Relaxed crystal structures

In2WO3 (Pmmm), relaxed in r2SCAN:
{"group": "Pmmm", "cell": {"a": 2.86, "b": 3.789, "c": 9.254}, "sites": [["In", "2q", 0, 0, 0.3165], ["W", "1f", 0.5, 0.5, 0], ["O", "1b", 0.5, 0, 0], ["O", "2r", 0, 0.5, 0.1619]]}

In2WO3 (Cmcm), relaxed in r2SCAN:
{"group": "Cmcm", "cell": {"a": 3.751, "b": 32.955, "c": 3.701}, "sites": [["W", "4c", 0, 0.0451, 0.25], ["O", "4c", 0, 0.9714, 0.25], ["O", "4c", 0, 0.5376, 0.25], ["O", "4c", 0, 0.097, 0.25], ["In", "4c", 0, 0.3388, 0.25], ["In", "4c", 0, 0.2216, 0.25]]}

In2WO3 (Cmcm), no spin, relaxed in r2SCAN:
{"group": "Cmcm", "cell": {"a": 3.743, "b": 33.784, "c": 3.709}, "sites": [["W", "4c", 0, 0.0438, 0.25], ["O", "4c", 0, 0.9722, 0.25], ["O", "4c", 0, 0.5363, 0.25], ["O", "4c", 0, 0.0946, 0.25], ["In", "4c", 0, 0.8373, 0.25], ["In", "4c", 0, 0.7222, 0.25]]}

In2WO3 (P-1), relaxed in r2SCAN:
{"group": "P-1", "cell": {"a": 8.555, "b": 8.722, "c": 9.848, "alpha": 82.59, "beta": 109.61, "gamma": 121.81}, "sites": [["W", "2i", 0.24, 0.0917, 0.15], ["W", "2i", 0.9062, 0.0809, 0.1083], ["W", "2i", 0.9025, 0.7697, 0.082], ["O", "2i", 0.5055, 0.2021, 0.3093], ["O", "2i", 0.8029, 0.1946, 0.2113], ["O", "2i", 0.8005, 0.5219, 0.1868], ["O", "2i", 0.8088, 0.8457, 0.211], ["O", "2i", 0.1499, 0.8593, 0.2505], ["O", "2i", 0.1469, 0.1663, 0.277], ["O", "2i", 0.3594, 0.0239, 0.0431], ["O", "2i", -0.0003, 0.3174, 0.0237], ["O", "2i", 0.3559, 0.3347, 1.0697], ["In", "2i", 0.0595, -0.0824, 0.4196], ["In", "2i", 1.014, 0.4613, 0.3514], ["In", "2i", 0.6576, 0.2906, 0.0188], ["In", "2i", 0.3645, 0.6324, 0.28], ["In", "2i", 0.5926, 0.4842, 0.2895], ["In", "2i", 0.5939, 1.0141, 0.3222]]}

In2WO3 (Cmcm), relaxed in r2SCAN:
{"group": "Cmcm", "cell": {"a": 3.774, "b": 181.82, "c": 3.771}, "sites": [["W", "4c", 0, 0.0078, 0.25], ["W", "4c", 0, 0.0299, 0.25], ["W", "4c", 0, 0.0516, 0.25], ["W", "4c", 0, 0.0731, 0.25], ["W", "4c", 0, 0.0944, 0.25], ["W", "4c", 0, 0.1157, 0.25], ["O", "4c", 0, 0.0172, 0.25], ["O", "4c", 0, 0.0394, 0.25], ["O", "4c", 0, 0.0612, 0.25], ["O", "4c", 0, 0.0828, 0.25], ["O", "4c", 0, 0.1042, 0.25], ["O", "4c", 0, 0.1256, 0.25], ["O", "4c", 0, 0.995, 0.25], ["O", "4c", 0, 0.5066, 0.25], ["O", "4c", 0, 0.9717, 0.25], ["O", "4c", 0, 0.5284, 0.25], ["O", "4c", 0, 0.9498, 0.25], ["O", "4c", 0, 0.5503, 0.25], ["O", "4c", 0, 0.9281, 0.25], ["O", "4c", 0, 0.5719, 0.25], ["O", "4c", 0, 0.9066, 0.25], ["O", "4c", 0, 0.5934, 0.25], ["O", "4c", 0, 0.8851, 0.25], ["O", "4c", 0, 0.615, 0.25], ["In", "4c", 0, 0.3687, 0.25], ["In", "4c", 0, 0.1447, 0.25], ["In", "4c", 0, 0.3458, 0.25], ["In", "4c", 0, 0.164, 0.25], ["In", "4c", 0, 0.3261, 0.25], ["In", "4c", 0, 0.1843, 0.25], ["In", "4c", 0, 0.3055, 0.25], ["In", "4c", 0, 0.2045, 0.25], ["In", "4c", 0, 0.2854, 0.25], ["In", "4c", 0, 0.2245, 0.25], ["In", "4c", 0, 0.2651, 0.25], ["In", "4c", 0, 0.245, 0.25]]}

In2WO3 (R-3), relaxed in r2SCAN:
{"group": "R-3", "cell": {"a": 8.733, "c": 28.792}, "sites": [["W", "18f", 0.1042, 0.2083, 0.0375], ["O", "18f", 0.1855, 0.4408, 0.0766], ["O", "18f", 0.2122, 0.1087, 0.0818], ["O", "18f", 0.3282, 0.0126, 0.0006], ["In", "6c", 0, 0, 0.4521], ["In", "6c", 0, 0, 0.3449], ["In", "6c", 0, 0, 0.1451], ["In", "18f", 0.9021, 0.3805, 0.0882]]}

In2WO3 (R-3), relaxed in r2SCAN:
{"group": "R-3", "cell": {"a": 7.913, "c": 32.194}, "sites": [["W", "18f", 0.1814, 0.2088, 0.0348], ["O", "18f", 0.3565, 0.4479, 0.0721], ["O", "18f", 0.2205, 0.0296, 0.0709], ["O", "18f", 0.413, 0.2437, 0.0018], ["In", "6c", 0, 0, 0.3716], ["In", "18f", 0.0689, 0.43, 0.1227], ["In", "6c", 0, 0, 0.1655], ["In", "6c", 0, 0, 0.2706]]}

In2WO3 (P-1), no spin, relaxed in r2SCAN:
{"group": "P-1", "cell": {"a": 7.991, "b": 8.054, "c": 11.911, "alpha": 100.62, "beta": 75.59, "gamma": 120.31}, "sites": [["W", "2i", 0.1479, 0.2196, 0.0984], ["W", "2i", 0.7609, -0.0213, 0.0969], ["W", "2i", 0.0005, 0.8333, 0.0967], ["O", "2i", 0.2706, 0.4798, 0.2019], ["O", "2i", 0.48, 0.9002, 0.202], ["O", "2i", 0.0491, 0.6794, 0.1926], ["O", "2i", 0.1596, 0.0572, 0.1992], ["O", "2i", 0.9017, 0.2048, 0.1996], ["O", "2i", 0.752, 0.8013, 0.1984], ["O", "2i", 0.4016, 0.2503, 0.0032], ["O", "2i", 0.7479, 0.1494, 0.0039], ["O", "2i", 0.847, 0.6016, 0.0013], ["In", "2i", 0.3051, 0.6754, 0.0806], ["In", "2i", -0.0397, 0.4655, 0.3147], ["In", "2i", 0.467, 0.6944, 0.3191], ["In", "2i", 0.2657, 0.9787, 0.3253], ["In", "2i", 0.0552, 0.258, 0.4745], ["In", "2i", 0.5365, 0.3419, 0.443]]}

In2WO3 (P-1), relaxed in r2SCAN:
{"group": "P-1", "cell": {"a": 8.18, "b": 8.057, "c": 21.105, "alpha": 83.63, "beta": 98.79, "gamma": 120.88}, "sites": [["W", "2i", 0.5774, 0.743, 0.2268], ["W", "2i", 0.1947, 0.4969, 0.2256], ["W", "2i", 0.4356, 0.357, 0.2275], ["W", "2i", 0.1963, 0.3345, 0.1199], ["W", "2i", 0.5747, 0.5809, 0.1209], ["W", "2i", 0.3372, 0.725, 0.1186], ["O", "2i", 0.7446, 0.9826, 0.2836], ["O", "2i", 0.9705, 0.4105, 0.2775], ["O", "2i", 0.5574, 0.207, 0.2839], ["O", "2i", 0.6351, 0.5664, 0.2853], ["O", "2i", 0.3837, 0.707, 0.2825], ["O", "2i", 0.24, 0.3076, 0.2839], ["O", "2i", 0.0203, 0.0886, 0.0607], ["O", "2i", 0.7956, 0.6686, 0.0659], ["O", "2i", 0.2521, 0.9054, 0.0689], ["O", "2i", 0.137, 0.5127, 0.0609], ["O", "2i", 0.3876, 0.3651, 0.065], ["O", "2i", 0.5342, 0.7728, 0.0619], ["O", "2i", 0.7851, 0.7931, 0.1758], ["O", "2i", 0.1368, 0.6833, 0.1723], ["O", "2i", 0.2351, 0.1353, 0.1762], ["O", "2i", -0.0127, 0.2829, 0.1703], ["O", "2i", 0.635, 0.3955, 0.1736], ["O", "2i", 0.5362, 0.9407, 0.1716], ["In", "2i", 0.7358, 0.2055, 0.2157], ["In", "2i", 0.0375, 0.8701, 0.1285], ["In", "2i", 0.2395, 0.1115, 0.0013], ["In", "2i", 0.7821, 0.3762, 0.0462], ["In", "2i", 0.497, 0.9549, 0.3465], ["In", "2i", 0.0099, 0.1016, 0.3458], ["In", "2i", 0.8333, 0.4722, 0.3427], ["In", "2i", 0.644, 0.9068, 0.4827], ["In", "2i", 0.0772, 0.2367, 0.4784], ["In", "2i", 0.7559, 0.3575, 0.4794], ["In", "2i", 0.4651, 0.505, 0.4065], ["In", "2i", 0.1382, 0.8353, 0.3986]]}

In2WO3 (P1), relaxed in r2SCAN:
{"group": "P1", "cell": {"a": 7.476, "b": 3.788, "c": 49.146, "alpha": 90.13, "beta": 92.9, "gamma": 90}, "sites": [["W", "1a", 0.257, 0.01, 0.0296], ["W", "1a", 0.7658, 1.0099, 0.0294], ["W", "1a", 0.031, 0.0121, 0.0965], ["W", "1a", 0.3022, 1.0139, 0.1618], ["W", "1a", 0.8017, 0.0142, 0.162], ["W", "1a", 0.5693, 1.0162, 0.2269], ["W", "1a", 0.3321, 0.0256, 0.2913], ["W", "1a", 0.8409, 1.0155, 0.2938], ["W", "1a", 0.2475, 0.5083, 0.9733], ["W", "1a", 0.7382, 0.5083, 0.9732], ["W", "1a", 0.4694, 0.5048, 0.9053], ["W", "1a", 0.1944, 0.5024, 0.837], ["W", "1a", 0.6989, 0.5051, 0.8371], ["O", "1a", 0.2572, 0.5097, 0.0193], ["O", "1a", 0.7592, 0.5096, 0.0193], ["O", "1a", 0.0092, 0.0097, 0.022], ["O", "1a", 0.5124, 0.01, 0.032], ["O", "1a", 0.2218, 0.0111, 0.0649], ["O", "1a", 0.8249, 0.0111, 0.0648], ["O", "1a", 0.0338, 0.5119, 0.0913], ["O", "1a", 0.219, 0.0128, 0.1212], ["O", "1a", 0.8592, 0.0127, 0.1207], ["O", "1a", 0.3074, 0.5138, 0.1602], ["O", "1a", 0.7966, 0.514, 0.1598], ["O", "1a", 0.0536, 0.0142, 0.1676], ["O", "1a", 0.5476, 0.0136, 0.1462], ["O", "1a", 0.3881, 0.0149, 0.1977], ["O", "1a", 0.7404, 0.0152, 0.1975], ["O", "1a", 0.5747, 0.5161, 0.2268], ["O", "1a", 0.4059, 0.0197, 0.2551], ["O", "1a", 0.7719, 0.0148, 0.2531], ["O", "1a", 0.3338, 0.5229, 0.2912], ["O", "1a", 0.8372, 0.5151, 0.29], ["O", "1a", 0.5943, 0.0157, 0.3038], ["O", "1a", 0.0849, 0.02, 0.282], ["O", "1a", 0.3043, 0.028, 0.33], ["O", "1a", 0.9134, 0.0099, 0.3293], ["O", "1a", 0.2485, 0.0086, 0.9839], ["O", "1a", 0.7442, 0.0086, 0.9839], ["O", "1a", 0.4954, 0.5085, 0.9809], ["O", "1a", 0.9922, 0.5082, 0.9714], ["O", "1a", 0.2803, 0.5071, 0.9381], ["O", "1a", 0.6819, 0.507, 0.938], ["O", "1a", 0.472, 0.0061, 0.9124], ["O", "1a", 0.2824, 0.5045, 0.882], ["O", "1a", 0.6414, 0.5057, 0.882], ["O", "1a", 0.1924, 0.0026, 0.8433], ["O", "1a", 0.7053, 0.0051, 0.8437], ["O", "1a", 0.446, 0.5035, 0.8345], ["O", "1a", 0.9521, 0.5042, 0.8525], ["O", "1a", 0.1401, 0.4962, 0.8023], ["O", "1a", 0.7318, 0.5076, 0.8025], ["In", "1a", 0.5328, 0.5124, 0.1119], ["In", "1a", -0.0129, 0.5122, 0.2377], ["In", "1a", 0.9629, 0.005, 0.8874], ["In", "1a", 0.2601, 0.1692, 0.764], ["In", "1a", 0.5749, -0.0219, 0.3495], ["In", "1a", 0.1151, 0.2196, 0.36], ["In", "1a", 0.3361, -0.2937, 0.4037], ["In", "1a", 0.7523, 0.4692, 0.3893], ["In", "1a", -0.0277, 0.9422, 0.4267], ["In", "1a", 0.5754, 0.1966, 0.4428], ["In", "1a", 0.2004, 0.4218, 0.4633], ["In", "1a", 0.8045, -0.3347, 0.4817], ["In", "1a", 0.032, 0.1474, 0.5201], ["In", "1a", 0.6476, 0.3888, 0.5395], ["In", "1a", 0.4201, -0.0984, 0.5019], ["In", "1a", 0.8708, -0.1422, 0.5777], ["In", "1a", 0.2577, 0.6274, 0.5588], ["In", "1a", 0.4895, 0.1164, 0.5966], ["In", "1a", 0.3224, -0.1908, 0.652], ["In", "1a", 1.0902, 0.3301, 0.6158], ["In", "1a", -0.0636, 0.0856, 0.6734], ["In", "1a", 0.7057, 0.5945, 0.6367], ["In", "1a", 0.5449, 0.2367, 0.6948], ["In", "1a", 0.8833, 0.1056, 0.7367], ["In", "1a", 0.1894, 0.6117, 0.7097], ["In", "1a", 0.5942, 0.6333, 0.7592]]}

In2WO3 (P-1), relaxed in r2SCAN:
{"group": "P-1", "cell": {"a": 8.168, "b": 7.943, "c": 21.182, "alpha": 95.22, "beta": 86.4, "gamma": 120.47}, "sites": [["W", "2i", 0.4912, 0.818, 0.224], ["W", "2i", 0.1108, 0.5771, 0.2244], ["W", "2i", 0.3488, 0.4295, 0.2264], ["W", "2i", 0.1509, 0.3742, 0.1203], ["W", "2i", 0.5281, 0.6161, 0.1202], ["W", "2i", 0.2957, 0.7675, 0.1178], ["O", "2i", 0.6524, 0.0707, 0.2787], ["O", "2i", 0.8718, 0.5291, 0.2745], ["O", "2i", 0.451, 0.2978, 0.2847], ["O", "2i", 0.5283, 0.6591, 0.2814], ["O", "2i", 0.2814, 0.8079, 0.2807], ["O", "2i", 0.1321, 0.4022, 0.2841], ["O", "2i", 0.9958, 0.1091, 0.0604], ["O", "2i", 0.7697, 0.6849, 0.0651], ["O", "2i", 0.2273, 0.9297, 0.0679], ["O", "2i", 0.1147, 0.5341, 0.0618], ["O", "2i", 0.3606, 0.3817, 0.0654], ["O", "2i", 0.5114, 0.792, 0.0614], ["O", "2i", 0.7178, 0.8479, 0.1736], ["O", "2i", 0.0771, 0.7471, 0.1714], ["O", "2i", 0.1635, 0.1891, 0.1766], ["O", "2i", 0.9245, 0.343, 0.1711], ["O", "2i", 0.5654, 0.4445, 0.1726], ["O", "2i", 0.4749, 0.0025, 0.1702], ["In", "2i", 0.6613, 0.2816, 0.2185], ["In", "2i", 0.9867, 0.91, 0.1264], ["In", "2i", 0.2386, 0.1126, 0.0006], ["In", "2i", 0.7644, 0.3828, 0.0452], ["In", "2i", 0.408, 0.0794, 0.3485], ["In", "2i", 0.9012, 0.0767, 0.3206], ["In", "2i", 0.7047, 0.5988, 0.3415], ["In", "2i", 0.4955, 0.216, 0.5545], ["In", "2i", 0.7447, 0.2274, 0.4378], ["In", "2i", 0.7439, 0.6127, 0.4853], ["In", "2i", 0.1198, 0.5495, 0.3895], ["In", "2i", 0.1491, 0.9586, 0.4599]]}

In2WO3 (P-1), relaxed in r2SCAN:
{"group": "P-1", "cell": {"a": 8.996, "b": 8.993, "c": 7.912, "alpha": 91.81, "beta": 103.4, "gamma": 86.01}, "sites": [["W", "2i", 0.1793, 0.0495, 0.9362], ["W", "2i", 0.9604, 0.2018, 0.0584], ["W", "2i", 0.1163, 0.9635, 0.2346], ["O", "2i", 0.3868, 0.0824, 0.8708], ["O", "2i", 0.9194, 0.4305, 0.1029], ["O", "2i", 0.238, 0.9321, 0.4834], ["O", "2i", 0.3055, 0.0151, 0.1771], ["O", "2i", 0.1512, 0.2616, 0.0052], ["O", "2i", 0.0673, 0.1718, 0.3117], ["O", "2i", 0.232, 0.8378, 0.8661], ["O", "2i", 0.8437, 0.2522, 0.8215], ["O", "2i", 0.9238, 0.895, 0.305], ["In", "2i", 0.5087, 0.1486, 0.1492], ["In", "2i", 0.1571, 0.494, 0.1777], ["In", "2i", 0.2871, 0.1503, 0.5853], ["In", "2i", 0.4245, 0.3718, 0.4044], ["In", "2i", 0.8604, 0.2622, 0.4458], ["In", "2i", 0.7029, 0.5145, 0.1817]]}

In2WO3 (P-1), relaxed in r2SCAN:
{"group": "P-1", "cell": {"a": 8.153, "b": 8.082, "c": 22.585, "alpha": 74.51, "beta": 96.66, "gamma": 120.99}, "sites": [["W", "2i", 0.4775, 0.5971, 0.2146], ["W", "2i", 0.0912, 0.3535, 0.2127], ["W", "2i", 0.3322, 0.2079, 0.2143], ["W", "2i", 0.1383, 0.263, 0.1109], ["W", "2i", 0.5214, 0.5044, 0.1133], ["W", "2i", 0.2813, 0.6467, 0.1098], ["O", "2i", 0.6195, 0.7963, 0.2731], ["O", "2i", 0.8456, 0.2382, 0.2627], ["O", "2i", 0.4297, 0.0209, 0.2685], ["O", "2i", 0.4978, 0.3727, 0.2757], ["O", "2i", 0.2593, 0.5126, 0.2731], ["O", "2i", 0.1144, 0.1246, 0.2731], ["O", "2i", 0.9935, 0.0523, 0.0574], ["O", "2i", 0.7614, 0.6376, 0.0636], ["O", "2i", 0.226, 0.8666, 0.0669], ["O", "2i", 0.1056, 0.4733, 0.0596], ["O", "2i", 0.3579, 0.3215, 0.0622], ["O", "2i", 0.5057, 0.7379, 0.0591], ["O", "2i", 0.7066, 0.6718, 0.1714], ["O", "2i", 0.0635, 0.5753, 0.1659], ["O", "2i", 0.1499, 0.0189, 0.1692], ["O", "2i", 0.9085, 0.1702, 0.1629], ["O", "2i", 0.5564, 0.2835, 0.1653], ["O", "2i", 0.4587, 0.8267, 0.1658], ["In", "2i", 0.6395, 0.0681, 0.2036], ["In", "2i", 0.9808, 0.7879, 0.1211], ["In", "2i", 0.2405, 0.1109, 0.0012], ["In", "2i", 0.3591, 0.7385, 0.3277], ["In", "2i", 0.8655, -0.1368, 0.3276], ["In", "2i", 0.6829, 0.251, 0.3251], ["In", "2i", 0.4239, 0.9441, 0.4359], ["In", "2i", 0.796, -0.0871, 0.4457], ["In", "2i", 0.5816, 0.4191, 0.464], ["In", "2i", 0.2727, 0.2624, 0.359], ["In", "2i", 0.9777, 0.566, 0.3841], ["In", "2i", 1.0384, 0.7206, 0.5015]]}

In2WO3 (P-1), relaxed in r2SCAN:
{"group": "P-1", "cell": {"a": 8.038, "b": 7.989, "c": 11.088, "alpha": 88.1, "beta": 91.22, "gamma": 120.29}, "sites": [["W", "2i", 0.1821, 0.2089, 0.098], ["W", "2i", 0.7953, 0.9675, 0.1025], ["W", "2i", 0.0323, 0.8201, 0.1024], ["O", "2i", 0.3546, 0.4485, 0.1944], ["O", "2i", 0.5507, 0.8727, 0.2098], ["O", "2i", 0.1234, 0.6601, 0.2114], ["O", "2i", 0.2232, 1.0315, 0.2074], ["O", "2i", 0.9722, 0.1853, 0.2052], ["O", "2i", 0.8204, 0.776, 0.2094], ["O", "2i", 0.3998, 0.2459, 0.0003], ["O", "2i", 0.7527, 0.1524, 0.0017], ["O", "2i", 0.8471, 0.5969, 0.0068], ["In", "2i", 0.3332, 0.6644, 0.0862], ["In", "2i", 0.0111, 0.4102, 0.3364], ["In", "2i", 0.3757, 0.9281, 0.3312], ["In", "2i", 0.5654, 0.6091, 0.3253], ["In", "2i", 0.8108, 0.822, 0.5472], ["In", "2i", 0.6501, 0.3215, 0.4572]]}

InW3O9 (Cm), no spin, relaxed in r2SCAN:
{"group": "Cm", "cell": {"a": 7.43, "b": 12.832, "c": 3.802, "beta": 90.17}, "sites": [["In", "2a", 0, 0, 0], ["W", "2a", 0.4363, 0, 0.6805], ["W", "4b", 0.1891, 0.2507, 0.6868], ["O", "2a", 0.4299, 0, 0.1867], ["O", "4b", 0.1068, 0.3923, 0.6878], ["O", "4b", 0.1842, 0.2494, 0.1895], ["O", "4b", 0.24, 0.1033, 0.6934], ["O", "4b", 0.4307, 0.2878, 0.6916]]}

In2WO3 (P-1), relaxed in HSE06:
{"group": "P-1", "cell": {"a": 8.129, "b": 7.98, "c": 21.324, "alpha": 81.86, "beta": 98.47, "gamma": 120.7}, "sites": [["W", "2i", 0.5696, 0.7189, 0.2258], ["W", "2i", 0.1858, 0.4747, 0.225], ["W", "2i", 0.4195, 0.3263, 0.2263], ["W", "2i", 0.1885, 0.3223, 0.1202], ["W", "2i", 0.5673, 0.5645, 0.1207], ["W", "2i", 0.3337, 0.714, 0.1192], ["O", "2i", 0.7474, 0.9517, 0.2775], ["O", "2i", 0.9559, 0.374, 0.2815], ["O", "2i", 0.5166, 0.152, 0.2779], ["O", "2i", 0.6223, 0.5294, 0.2828], ["O", "2i", 0.3742, 0.6812, 0.2811], ["O", "2i", 0.2238, 0.2766, 0.2829], ["O", "2i", 0.0157, 0.083, 0.0604], ["O", "2i", 0.7912, 0.6592, 0.0657], ["O", "2i", 0.2513, 0.9008, 0.0691], ["O", "2i", 0.1353, 0.5094, 0.0627], ["O", "2i", 0.3817, 0.3559, 0.0657], ["O", "2i", 0.5326, 0.7654, 0.0626], ["O", "2i", 0.7752, 0.7678, 0.1744], ["O", "2i", 0.133, 0.6704, 0.1734], ["O", "2i", 0.2193, 0.1142, 0.1753], ["O", "2i", 0.9789, 0.2716, 0.1711], ["O", "2i", 0.622, 0.3705, 0.1729], ["O", "2i", 0.5323, 0.9225, 0.1705], ["In", "2i", 0.7226, 0.1795, 0.2174], ["In", "2i", 0.0299, 0.8552, 0.1268], ["In", "2i", 0.2392, 0.1128, 0.0012], ["In", "2i", 0.7751, 0.3626, 0.0452], ["In", "2i", 0.4412, 0.9096, 0.3462], ["In", "2i", -0.0174, 0.1077, 0.3452], ["In", "2i", 0.8392, 0.4723, 0.3447], ["In", "2i", 0.76, 0.9026, 0.4661], ["In", "2i", 0.0991, 0.3846, 0.4663], ["In", "2i", 0.6184, 0.217, 0.4639], ["In", "2i", 0.4669, 0.5011, 0.4052], ["In", "2i", 0.1095, 0.8304, 0.4136]]}

In2WO3 (P21/c), relaxed in r2SCAN:
{"group": "P2_1/c", "cell": {"a": 29.87, "b": 5.059, "c": 5.493, "beta": 95.13}, "sites": [["In", "4e", 0.0255, 0.1009, 0.2608], ["In", "4e", 0.1145, 0.6087, 0.8182], ["In", "4e", 0.1622, 0.1077, 0.8442], ["In", "4e", 0.254, 0.5081, 0.3073], ["W", "4e", 0.3405, -0.0003, 0.4709], ["W", "4e", 0.4608, 0.5182, 0.1042], ["O", "4e", 0.2779, 0.6261, 0.9647], ["O", "4e", 0.3192, 0.2084, 0.7651], ["O", "4e", 0.3515, 0.7096, 0.7123], ["O", "4e", 0.3985, 0.1105, 0.5443], ["O", "4e", 0.4459, 0.7108, 0.3855], ["O", "4e", 0.4796, 0.2076, 0.3078]]}

In2WO3 (P21/c), relaxed in HSE06:
{"group": "P2_1/c", "cell": {"a": 29.895, "b": 5.049, "c": 5.515, "beta": 94.88}, "sites": [["In", "4e", 0.0258, 0.1029, 0.2675], ["In", "4e", 0.1151, 0.6064, 0.8448], ["In", "4e", 0.1632, 0.1079, 0.8715], ["In", "4e", 0.2547, 0.5088, 0.3161], ["W", "4e", 0.341, 0.9991, 0.4806], ["W", "4e", 0.4614, 0.5199, 0.1039], ["O", "4e", 0.2787, 0.6281, 0.9781], ["O", "4e", 0.3198, 0.2149, 0.7692], ["O", "4e", 0.3515, 0.7149, 0.727], ["O", "4e", 0.3987, 0.1068, 0.5488], ["O", "4e", 0.4467, 0.7155, 0.3833], ["O", "4e", 0.4796, 0.2113, 0.3099]]}
